Relaxed crystal structures

Li5Sr2Cu3N4 (Pmmm), relaxed in r2SCAN:
{"group": "Pmmm", "cell": {"a": 3.812, "b": 3.664, "c": 13.732}, "sites": [["N", "1a", 0, 0, 0], ["Cu", "1e", 0, 0.5, 0], ["Li", "2q", 0, 0, 0.1581], ["Li", "2s", 0.5, 0, 0.0772], ["N", "2s", 0.5, 0, 0.2274], ["Cu", "2t", 0.5, 0.5, 0.2283], ["Sr", "2q", 0, 0, 0.367], ["N", "1g", 0, 0.5, 0.5], ["Li", "1h", 0.5, 0.5, 0.5]]}

Li3Sr2Cu2N3 (Cmmm), relaxed in r2SCAN:
{"group": "Cmmm", "cell": {"a": 3.844, "b": 21.014, "c": 3.676}, "sites": [["N", "2a", 0, 0, 0], ["Li", "2b", 0.5, 0, 0], ["Sr", "4j", 0, 0.0867, 0.5], ["N", "4j", 0, 0.3227, 0.5], ["Cu", "4i", 0, 0.3219, 0], ["Li", "4j", 0, 0.2219, 0.5]]}

Li8Sr2Cu3N5 (Cmmm), relaxed in r2SCAN:
{"group": "Cmmm", "cell": {"a": 3.65, "b": 33.804, "c": 3.815}, "sites": [["N", "2a", 0, 0, 0], ["Cu", "2b", 0.5, 0, 0], ["Li", "4i", 0, 0.0642, 0], ["Li", "4j", 0, 0.0314, 0.5], ["N", "4j", 0, 0.0925, 0.5], ["Cu", "4j", 0, 0.4072, 0.5], ["Sr", "4i", 0, 0.1493, 0], ["N", "4i", 0, 0.2953, 0], ["Li", "4j", 0, 0.292, 0.5], ["Li", "4i", 0, 0.2323, 0]]}

Li9Sr2Cu2N5 (Cmmm), relaxed in r2SCAN:
{"group": "Cmmm", "cell": {"a": 3.844, "b": 33.615, "c": 3.65}, "sites": [["N", "2a", 0, 0, 0], ["Li", "2b", 0.5, 0, 0], ["Li", "4i", 0, 0.064, 0], ["Li", "4j", 0, 0.0308, 0.5], ["N", "4j", 0, 0.0921, 0.5], ["Li", "4j", 0, 0.411, 0.5], ["Sr", "4i", 0, 0.1477, 0], ["N", "4i", 0, 0.2956, 0], ["Cu", "4j", 0, 0.295, 0.5], ["Li", "4i", 0, 0.2324, 0]]}

SrCu2O4 (Fmmm), relaxed in r2SCAN:
{"group": "Fmmm", "cell": {"a": 5.297, "b": 6.596, "c": 11.148}, "sites": [["Sr", "4a", 0, 0, 0], ["Cu", "8c", 0, 0.25, 0.25], ["O", "16j", 0.25, 0.25, 0.1391]]}

SrCu2O4 (Cmmm), relaxed in r2SCAN:
{"group": "Cmmm", "cell": {"a": 5.302, "b": 6.616, "c": 5.544}, "sites": [["Sr", "2a", 0, 0, 0], ["Cu", "4j", 0, 0.2641, 0.5], ["O", "8m", 0.25, 0.25, 0.2775]]}

SrCu2O4 (Ibam), relaxed in r2SCAN:
{"group": "Ibam", "cell": {"a": 5.294, "b": 6.587, "c": 11.077}, "sites": [["Sr", "4a", 0, 0, 0.25], ["Cu", "8j", 0.0306, 0.2642, 0], ["O", "16k", 0.2795, 0.2349, 0.1113]]}

SrCu2O4 (Ibam), relaxed in PBEsol:
{"group": "Ibam", "cell": {"a": 5.297, "b": 6.583, "c": 10.965}, "sites": [["Sr", "4a", 0, 0, 0.25], ["Cu", "8j", 0.0266, 0.2654, 0], ["O", "16k", 0.2755, 0.2359, 0.1125]]}

BaSr3Cu8O16 (Cmmm), relaxed in PBEsol:
{"group": "Cmmm", "cell": {"a": 5.31, "b": 11.122, "c": 13.435}, "sites": [["Ba", "2a", 0, 0, 0], ["Sr", "4l", 0, 0.5, 0.2562], ["Sr", "2d", 0, 0, 0.5], ["Cu", "8n", 0, 0.249, 0.1356], ["Cu", "8n", 0, 0.25, 0.3782], ["O", "16r", 0.2527, 0.1392, 0.1343], ["O", "16r", 0.2499, 0.1386, 0.3781]]}

BaSr3Cu8O16 (Cmmm), relaxed in r2SCAN:
{"group": "Cmmm", "cell": {"a": 5.308, "b": 11.237, "c": 13.486}, "sites": [["Ba", "2a", 0, 0, 0], ["Sr", "4l", 0, 0.5, 0.2566], ["Sr", "2d", 0, 0, 0.5], ["Cu", "8n", 0, 0.2491, 0.1361], ["Cu", "8n", 0, 0.25, 0.3784], ["O", "16r", 0.2526, 0.1404, 0.135], ["O", "16r", 0.2499, 0.1399, 0.3783]]}

BaSr3Cu8O16 (Pmmm), relaxed in r2SCAN:
{"group": "Pmmm", "cell": {"a": 5.313, "b": 5.59, "c": 13.529}, "sites": [["Ba", "1a", 0, 0, 0], ["Sr", "2s", 0.5, 0, 0.2567], ["Sr", "1c", 0, 0, 0.5], ["Cu", "2r", 0, 0.5, 0.1422], ["Cu", "2t", 0.5, 0.5, 0.1298], ["Cu", "2r", 0, 0.5, 0.3718], ["Cu", "2t", 0.5, 0.5, 0.385], ["O", "8A", 0.251, 0.2802, 0.1351], ["O", "8A", 0.25, 0.2792, 0.3784]]}

BaSr3Cu8O16 (P-4), relaxed in r2SCAN:
{"group": "P-4", "cell": {"a": 6.032, "c": 9.466}, "sites": [["Ba", "1a", 0, 0, 0], ["Sr", "1d", 0.5, 0.5, 0.5], ["Sr", "2g", 0, 0.5, 0.2536], ["Cu", "4h", 0, 0.2524, 0.624], ["Cu", "4h", 0.4922, 0.2554, 0.1261], ["O", "4h", 0.2413, 0.3754, 0.0485], ["O", "4h", 0.7426, 0.8536, 0.5458], ["O", "4h", 0.7474, 0.1497, 0.2073], ["O", "4h", 0.2605, 0.6515, 0.7031]]}
